Relaxed structures: Zn0.8125Cd0.1875S0.0625Se0.9375/ZnSe on GaAs(001)

Each layer is strained to the substrate's lattice, and an alloy is one quasirandom cell.

Bulk Zn0.8125Cd0.1875S0.0625Se0.9375, strained in its (001) plane (3 Cd, 1 S, 15 Se and 13 Zn atoms), relaxed in r2SCAN+rVV10:
32
Lattice="7.9917 0 0 0 7.9917 0 0 0 11.591" pbc="T T T"
Zn 4.028 0.038 0.736
Zn 7.957 0.037 0.725
Zn 4.034 3.947 0.749
Zn 7.958 3.962 0.728
Se 1.998 0.11 2.07
Se 1.992 3.871 2.096
Se 5.987 0.024 2.184
Se 6.004 3.974 2.217
Zn 1.961 1.971 3.644
Zn 6.036 1.977 3.644
Cd 2.03 5.998 3.596
Zn 5.971 6.015 3.588
S 7.987 1.884 4.938
Se 4.01 1.999 5.04
Se 7.886 6.1 5.072
Se 4.107 5.991 5.172
Zn 4.031 0.04 6.521
Zn 7.954 0.1 6.459
Cd 7.947 3.897 6.461
Zn 4.037 3.956 6.522
Se 1.98 0.119 7.85
Se 6.008 0.024 7.978
Se 2.086 3.89 7.954
Se 5.905 3.992 8.084
Zn 2.016 1.975 9.441
Zn 5.98 1.978 9.444
Cd 2 6.031 9.431
Zn 5.977 6.026 9.44
Se 7.984 1.998 10.843
Se 4.006 1.984 10.868
Se 4.092 5.996 10.993
Se 7.884 5.997 10.967

A superlattice of the two layers (4 Cd, 2 S, 46 Se and 44 Zn atoms), relaxed in r2SCAN:
96
Lattice="7.9917 0 0 0 7.9917 0 0 0 34.3129" pbc="T T T"
Zn 4.014 0.03 0.678
Zn 7.965 0.018 0.707
Zn 4.019 3.965 0.727
Zn 7.965 3.974 0.72
Se 5.975 0.004 2.139
Se 2.005 0.108 2.053
Se 1.991 3.87 2.095
Se 5.996 3.988 2.188
Zn 1.962 1.967 3.633
Zn 6.031 1.971 3.601
Cd 2.032 6.001 3.588
Zn 5.966 6.015 3.577
S 7.976 1.881 4.917
Se 4.016 1.992 5.023
Se 7.882 6.093 5.06
Se 4.106 5.986 5.167
Zn 7.948 0.096 6.445
Zn 4.031 0.037 6.513
Zn 4.037 3.945 6.513
Cd 7.939 3.89 6.457
Se 1.977 0.116 7.841
Se 6.004 0.018 7.974
Se 2.085 3.88 7.952
Se 5.898 3.986 8.089
Zn 2.018 1.966 9.448
Zn 5.972 1.969 9.449
Cd 2.002 6.027 9.428
Zn 5.969 6.025 9.451
Se 7.98 1.985 10.839
Se 4.005 1.957 10.884
Se 4.087 6.002 11.015
Se 7.883 5.995 10.967
Zn 7.952 0.033 12.322
Zn 4.034 3.933 12.334
Zn 7.952 3.952 12.309
Zn 4.03 0.03 12.387
Se 1.974 0.113 13.695
Se 1.984 3.862 13.668
Se 6.015 0.023 13.826
Se 6.006 3.954 13.803
Zn 1.921 1.995 15.25
Cd 1.998 5.974 15.183
Zn 6.01 5.977 15.19
Zn 6.064 1.995 15.284
S 0.006 2 16.631
Se 3.986 1.999 16.613
Se 4.105 5.989 16.712
Se 7.895 5.989 16.727
Zn 7.975 0.087 18.014
Zn 7.977 3.909 18.026
Zn 4.016 0.028 18.063
Zn 4.017 3.966 18.067
Se 1.988 0.018 19.436
Se 1.99 3.984 19.443
Se 6.008 0.038 19.474
Se 6.008 3.968 19.482
Zn 1.987 6.001 20.842
Zn 2.003 2 20.877
Zn 6 2.002 20.919
Zn 6.011 6.004 20.851
Se 0.016 2.005 22.308
Se 3.991 2.004 22.304
Se 0.007 6.002 22.282
Se 3.997 6.002 22.258
Zn 0.009 0 23.707
Zn 0.012 4.012 23.707
Zn 4 4.017 23.698
Zn 3.998 7.986 23.699
Se 2.006 0.005 25.12
Se 5.997 0.006 25.115
Se 2.008 4.009 25.121
Se 5.999 4.008 25.115
Zn 2.006 2.007 26.531
Zn 5.998 2.007 26.53
Zn 2.005 6.005 26.535
Zn 5.998 6.004 26.533
Se 0.005 2.002 27.948
Se 0.006 6.001 27.943
Se 3.999 6 27.947
Se 4 2.002 27.951
Zn 0.005 0 29.364
Zn 3.992 0.001 29.366
Zn 0.005 4.005 29.358
Zn 3.992 4.004 29.362
Se 1.996 4.005 30.78
Se 5.996 4.011 30.765
Se 1.997 7.987 30.789
Se 5.994 7.979 30.774
Zn 1.988 2.005 32.19
Zn 5.995 2.003 32.153
Zn 1.995 5.99 32.216
Zn 5.989 5.989 32.21
Se 4.011 2.01 33.57
Se 7.967 2.001 33.587
Se 3.995 5.981 33.634
Se 7.985 5.988 33.633
